Relaxed crystal structures

ErNiSb (F-43m), relaxed in r2SCAN+rVV10:
{"group": "F-43m", "cell": {"a": 6.241}, "sites": [["Er", "4a", 0, 0, 0], ["Ni", "4c", 0.25, 0.25, 0.25], ["Sb", "4b", 0.5, 0.5, 0.5]]}

KSrSb (F-43m), relaxed in r2SCAN+rVV10:
{"group": "F-43m", "cell": {"a": 7.962}, "sites": [["Sr", "4a", 0, 0, 0], ["K", "4b", 0.5, 0.5, 0.5], ["Sb", "4c", 0.25, 0.25, 0.25]]}
